Relaxed structures: Fm-3m NaH(100) on C2/c BiVO4(010)

5 cells of NaH(100) on 2 of BiVO4(010), with [01-3] along [100]; the film is strained by −3.8% and −4.0% in the plane and +1.4% along its normal. The learned potential PET-MAD placed the film on the substrate, for up to three pairs of terminations. DFT then relaxed up to 6 Å on each side of the interface, with the rest of the substrate held and the rest of the film rigid, and the same atoms of each slab alone.

The interface (16 Bi, 40 H, 40 Na, 64 O and 16 V atoms), relaxed in r2SCAN+rVV10:
176
Lattice="-5.1087 5.1177 0 -5.112 -5.1177 0 0 0 56" pbc="T T F"
O -4.595 -1.139 7.362
O -8.204 1.145 7.357
O -3.094 1.145 7.357
O -4.593 3.979 7.362
Bi -6.381 -2.555 8.333
V -8.945 0.001 8.299
V -3.835 0.001 8.299
Bi -6.38 2.562 8.333
O -5.147 -4.286 9.205
O -7.616 -0.827 9.185
O -2.506 -0.827 9.185
O -5.145 0.831 9.205
O -5.132 -1.796 10.138
O -7.636 1.801 10.145
O -2.525 1.801 10.145
O -5.131 3.321 10.138
V -3.833 -2.56 11.04
Bi -6.386 -0.001 11.042
Bi -1.275 -0.001 11.042
V -3.831 2.557 11.04
O -4.519 -3.791 11.986
O -8.263 -1.323 11.98
O -3.153 -1.323 11.98
O -4.517 1.327 11.986
O -5.676 -1.288 13.088
O -7.1 1.288 13.088
O -1.99 1.288 13.088
O -5.674 3.829 13.088
V -6.389 -2.559 14.01
Bi -8.943 0 14.005
Bi -3.833 0 14.005
V -6.387 2.559 14.01
O -5.112 -3.282 14.926
O -7.666 -1.835 14.926
O -2.555 -1.835 14.926
O -5.11 1.835 14.926
O -5.111 -0.724 15.964
O -7.665 0.723 15.964
O -2.555 0.723 15.964
O -5.109 4.394 15.964
Bi -3.834 -2.559 16.885
V -6.388 0 16.88
V -1.278 0 16.88
Bi -3.832 2.559 16.885
O -5.676 -3.847 17.802
O -7.101 -1.271 17.802
O -1.991 -1.271 17.802
O -5.675 1.271 17.802
O -4.546 -1.271 18.87
O -8.23 1.271 18.87
O -3.12 1.271 18.87
O -4.544 3.847 18.87
Bi -6.389 -2.559 19.787
V -8.943 0 19.792
V -3.833 0 19.792
Bi -6.387 2.559 19.787
O -5.112 -4.394 20.708
O -7.666 -0.724 20.708
O -2.556 -0.723 20.708
O -5.11 0.723 20.708
O -5.111 -1.835 21.746
O -7.665 1.835 21.746
O -2.555 1.835 21.746
O -5.109 3.282 21.746
V -3.834 -2.559 22.663
Bi -6.388 0 22.668
Bi -1.278 0 22.668
V -3.832 2.559 22.663
O -4.547 -3.829 23.584
O -8.231 -1.288 23.584
O -3.12 -1.288 23.584
O -4.545 1.288 23.584
O -7.096 1.314 24.626
O -5.665 3.78 24.626
O -5.704 -1.316 24.709
O -2.009 1.263 24.67
V -6.403 -2.598 25.604
Bi -3.799 -0.047 25.567
Bi -8.891 0.063 25.593
V -6.361 2.557 25.573
O -5.14 -3.316 26.492
O -2.476 -1.763 26.461
O -5.032 1.833 26.487
O -7.679 -1.855 26.558
O -7.54 0.76 27.282
O -2.519 0.786 27.524
O -4.989 4.377 27.577
O -5.035 -0.8 27.71
Bi -3.845 2.548 28.276
V -6.502 0.003 28.403
V -1.164 0.126 28.418
Bi -3.857 -2.345 28.654
O -5.577 -3.762 29.371
O -7.428 -1.067 29.352
O -5.928 1.221 29.392
O -1.867 -0.957 29.484
H -4.243 -1.564 30.38
Na -6.214 2.741 31.239
Na -2.11 0.824 31.443
Na -5.603 -0.144 31.483
H -4.13 1.727 31.51
Na -8.342 -1.226 31.669
Na -4.535 -3.449 31.806
H -7.557 1.021 31.815
H -5.375 4.711 31.894
H -6.359 -2.243 31.984
H -5.336 -0.243 34.093
H -2.324 0.717 34.139
Na -4.337 1.794 34.083
H -4.363 -3.313 34.205
Na -6.414 -2.303 34.203
H -8.435 -1.272 34.188
Na -7.414 0.789 34.169
H -6.409 2.798 34.232
Na -5.388 4.81 34.188
Na -3.325 -1.292 34.316
Na -4.356 -3.337 36.633
H -6.4 -2.314 36.633
Na -8.444 -1.291 36.633
H -3.333 -1.29 36.633
Na -5.377 -0.267 36.633
H -0.266 -0.267 36.633
H -7.421 0.757 36.633
Na -2.31 0.757 36.633
H -4.354 1.78 36.633
Na -6.398 2.804 36.633
H -4.356 -3.337 39.045
Na -6.4 -2.314 39.045
H -8.444 -1.291 39.045
Na -3.333 -1.29 39.045
H -5.377 -0.267 39.045
Na -0.266 -0.267 39.045
Na -7.421 0.757 39.045
H -2.31 0.757 39.045
Na -4.354 1.78 39.045
H -6.398 2.804 39.045
Na -4.356 -3.337 41.457
H -6.4 -2.314 41.457
Na -8.444 -1.291 41.457
H -3.333 -1.29 41.457
Na -5.377 -0.267 41.457
H -0.266 -0.267 41.457
H -7.421 0.757 41.457
Na -2.31 0.757 41.457
H -4.354 1.78 41.457
Na -6.398 2.804 41.457
H -4.356 -3.337 43.869
Na -6.4 -2.314 43.869
H -8.444 -1.291 43.869
Na -3.333 -1.29 43.869
H -5.377 -0.267 43.869
Na -0.266 -0.267 43.869
Na -7.421 0.757 43.869
H -2.31 0.757 43.869
Na -4.354 1.78 43.869
H -6.398 2.804 43.869
Na -4.348 -3.343 46.272
H -6.392 -2.323 46.262
Na -8.436 -1.296 46.272
H -3.325 -1.299 46.262
Na -5.369 -0.272 46.272
H -7.413 0.748 46.262
Na -2.303 0.751 46.272
H -4.346 1.771 46.262
Na -6.39 2.798 46.272
H -5.367 4.842 46.262
H -4.357 -3.341 48.685
Na -6.399 -2.313 48.676
H -8.445 -1.294 48.685
Na -3.332 -1.289 48.676
H -5.378 -0.27 48.685
Na -0.265 -0.266 48.676
Na -7.42 0.758 48.676
H -2.311 0.753 48.685
Na -4.353 1.781 48.676
H -6.399 2.801 48.685

The strained slab of Fm-3m NaH(100) alone (40 H and 40 Na atoms), relaxed in r2SCAN+rVV10:
80
Lattice="-5.1087 5.1177 0 -5.112 -5.1177 0 0 0 30.24" pbc="T T F"
Na -4.368 -3.361 6.697
H -6.416 -2.329 6.696
Na -8.453 -1.315 6.709
H -3.351 -1.308 6.699
Na -5.388 -0.291 6.715
H -7.434 0.741 6.697
Na -2.32 0.733 6.704
H -4.368 1.759 6.703
Na -6.407 2.781 6.701
H -5.388 4.83 6.684
H -4.373 -3.36 9.113
Na -6.41 -2.339 9.12
H -8.457 -1.31 9.118
Na -3.345 -1.315 9.113
H -5.391 -0.284 9.123
Na -7.434 0.735 9.106
H -2.32 0.738 9.119
Na -4.365 1.758 9.11
H -6.415 2.787 9.114
Na -5.388 4.827 9.116
Na -4.369 -3.365 11.504
H -6.412 -2.342 11.504
Na -8.456 -1.318 11.504
H -3.346 -1.318 11.504
Na -5.39 -0.295 11.504
H -7.434 0.729 11.504
Na -2.323 0.729 11.504
H -4.367 1.752 11.504
Na -6.411 2.776 11.504
H -5.388 4.823 11.504
H -4.369 -3.365 13.916
Na -6.412 -2.342 13.916
H -8.456 -1.318 13.916
Na -3.346 -1.318 13.916
H -5.39 -0.295 13.916
Na -7.434 0.729 13.916
H -2.323 0.729 13.916
Na -4.367 1.752 13.916
H -6.411 2.776 13.916
Na -5.388 4.823 13.916
Na -4.369 -3.365 16.328
H -6.412 -2.342 16.328
Na -8.456 -1.318 16.328
H -3.346 -1.318 16.328
Na -5.39 -0.295 16.328
H -7.434 0.729 16.328
Na -2.323 0.729 16.328
H -4.367 1.752 16.328
Na -6.411 2.776 16.328
H -5.388 4.823 16.328
H -4.369 -3.365 18.74
Na -6.412 -2.342 18.74
H -8.456 -1.318 18.74
Na -3.346 -1.318 18.74
H -5.39 -0.295 18.74
Na -7.434 0.729 18.74
H -2.323 0.729 18.74
Na -4.367 1.752 18.74
H -6.411 2.776 18.74
Na -5.388 4.823 18.74
Na -4.361 -3.371 21.143
H -6.405 -2.351 21.133
Na -8.448 -1.324 21.143
H -3.338 -1.327 21.133
Na -5.382 -0.3 21.143
H -7.426 0.72 21.133
Na -2.315 0.724 21.143
H -4.359 1.744 21.133
Na -6.403 2.771 21.143
H -5.38 4.814 21.133
Na -6.411 -2.341 23.547
Na -3.345 -1.317 23.547
Na -7.432 0.73 23.547
Na -4.366 1.753 23.547
Na -5.387 4.824 23.547
H -4.37 -3.369 23.556
H -8.457 -1.321 23.556
H -5.391 -0.298 23.556
H -2.324 0.726 23.556
H -6.412 2.773 23.556

The interface (16 Bi, 40 H, 40 Na, 64 O and 16 V atoms), relaxed in r2SCAN+rVV10:
176
Lattice="-5.1087 5.1177 0 -5.112 -5.1177 0 0 0 56" pbc="T T F"
O -7.814 1.825 7.346
O -2.704 1.825 7.346
O -4.989 -1.79 7.376
O -4.987 3.327 7.376
V -3.837 -2.558 8.302
Bi -6.379 -0.02 8.333
Bi -1.269 -0.02 8.333
V -3.836 2.559 8.302
O -4.661 -3.889 9.188
O -8.112 -1.245 9.199
O -3.001 -1.245 9.199
O -4.659 1.229 9.188
O -5.63 -1.258 10.145
O -7.146 1.259 10.144
O -2.035 1.259 10.144
O -5.629 3.86 10.145
V -6.392 -2.56 11.044
Bi -8.941 0.001 11.048
Bi -3.83 0.001 11.048
V -6.391 2.558 11.044
O -5.154 -3.247 11.984
O -7.625 -1.872 11.989
O -2.515 -1.872 11.989
O -5.153 1.871 11.984
O -5.111 -0.724 13.076
O -7.665 0.723 13.076
O -2.555 0.723 13.076
O -5.109 4.394 13.076
Bi -3.834 -2.559 13.997
V -6.388 0 13.992
V -1.278 0 13.992
Bi -3.832 2.559 13.997
O -5.676 -3.847 14.914
O -7.101 -1.271 14.914
O -1.991 -1.271 14.914
O -5.675 1.271 14.914
O -4.546 -1.271 15.982
O -8.23 1.271 15.982
O -3.12 1.271 15.982
O -4.544 3.847 15.982
Bi -6.389 -2.559 16.898
V -8.943 0 16.904
V -3.833 0 16.904
Bi -6.387 2.559 16.898
O -5.112 -4.394 17.819
O -7.666 -0.724 17.819
O -2.556 -0.723 17.819
O -5.11 0.723 17.819
O -5.111 -1.835 18.858
O -7.665 1.835 18.858
O -2.555 1.835 18.858
O -5.109 3.282 18.858
V -3.834 -2.559 19.774
Bi -6.388 0 19.779
Bi -1.278 0 19.779
V -3.832 2.559 19.774
O -4.547 -3.829 20.696
O -8.231 -1.288 20.696
O -3.12 -1.288 20.696
O -4.545 1.288 20.696
O -5.676 -1.288 21.764
O -7.1 1.288 21.764
O -1.99 1.288 21.764
O -5.674 3.829 21.764
V -6.389 -2.559 22.686
Bi -8.943 0 22.681
Bi -3.833 0 22.681
V -6.387 2.559 22.686
O -5.112 -3.282 23.602
O -7.666 -1.835 23.602
O -2.555 -1.835 23.602
O -5.11 1.835 23.602
O -5.163 -0.73 24.622
O -7.633 0.713 24.625
O -2.572 0.736 24.669
O -5.139 4.426 24.708
Bi -3.771 -2.612 25.595
V -6.388 -0.029 25.57
V -1.313 0.014 25.603
Bi -3.875 2.526 25.566
O -7.107 -1.356 26.486
O -2.029 -1.244 26.494
O -5.593 1.189 26.46
O -5.689 -3.827 26.558
O -8.182 1.15 27.289
O -3.048 1.241 27.538
O -4.568 -1.401 27.584
O -4.627 3.768 27.719
Bi -6.399 -2.546 28.284
V -3.699 -0.121 28.426
V -8.94 0.117 28.412
Bi -6.166 2.582 28.662
O -4.904 -4.069 29.355
O -2.465 -0.824 29.375
O -7.724 -0.458 29.404
O -4.777 0.574 29.5
H -5.383 2.958 30.385
Na -6.187 -0.194 31.246
Na -2.982 0.801 31.436
H -7.199 -2.288 31.497
Na -9.065 -0.815 31.497
Na -5.037 -3.186 31.67
Na -2.145 -1.885 31.826
H -7.905 1.146 31.832
H -4.218 -1.038 31.904
H -0.938 -0.057 31.992
Na -7.127 -2.083 34.092
H -4.048 4.033 34.098
H -5.08 -3.097 34.196
Na -4.116 -1.028 34.196
H -6.125 -0.008 34.241
Na -0.997 -0.003 34.211
Na -8.131 0.999 34.178
H -3.09 1.019 34.15
H -7.114 3.06 34.215
Na -5.096 2.019 34.324
Na -5.097 -3.089 36.641
H -7.141 -2.066 36.641
H -4.074 -1.042 36.641
Na -6.118 -0.019 36.641
H -1.008 -0.019 36.641
H -8.162 1.005 36.641
Na -3.051 1.005 36.641
H -5.095 2.028 36.641
Na -7.139 3.052 36.641
Na -4.073 4.075 36.641
H -5.097 -3.089 39.053
Na -7.141 -2.066 39.053
Na -4.074 -1.042 39.053
H -6.118 -0.019 39.053
Na -1.008 -0.019 39.053
Na -8.162 1.005 39.053
H -3.051 1.005 39.053
Na -5.095 2.028 39.053
H -7.139 3.052 39.053
H -4.073 4.075 39.053
Na -5.097 -3.089 41.465
H -7.141 -2.066 41.465
H -4.074 -1.042 41.465
Na -6.118 -0.019 41.465
H -1.008 -0.019 41.465
H -8.162 1.005 41.465
Na -3.051 1.005 41.465
H -5.095 2.028 41.465
Na -7.139 3.052 41.465
Na -4.073 4.075 41.465
H -5.097 -3.089 43.876
Na -7.141 -2.066 43.876
Na -4.074 -1.042 43.876
H -6.118 -0.019 43.876
Na -1.008 -0.019 43.876
Na -8.162 1.005 43.876
H -3.051 1.005 43.876
Na -5.095 2.028 43.876
H -7.139 3.052 43.876
H -4.073 4.075 43.876
Na -5.089 -3.095 46.279
H -7.133 -2.074 46.27
H -4.066 -1.051 46.27
Na -6.11 -0.024 46.279
H -1 -0.027 46.27
H -8.154 0.996 46.27
Na -3.044 1 46.279
H -5.088 2.02 46.27
Na -7.131 3.047 46.279
Na -4.065 4.07 46.279
H -5.098 -3.092 48.693
Na -7.14 -2.065 48.684
Na -4.073 -1.041 48.684
H -6.119 -0.022 48.693
Na -1.006 -0.018 48.684
Na -8.161 1.006 48.684
H -3.053 1.002 48.693
Na -5.094 2.029 48.684
H -7.14 3.049 48.693
H -4.074 4.072 48.693
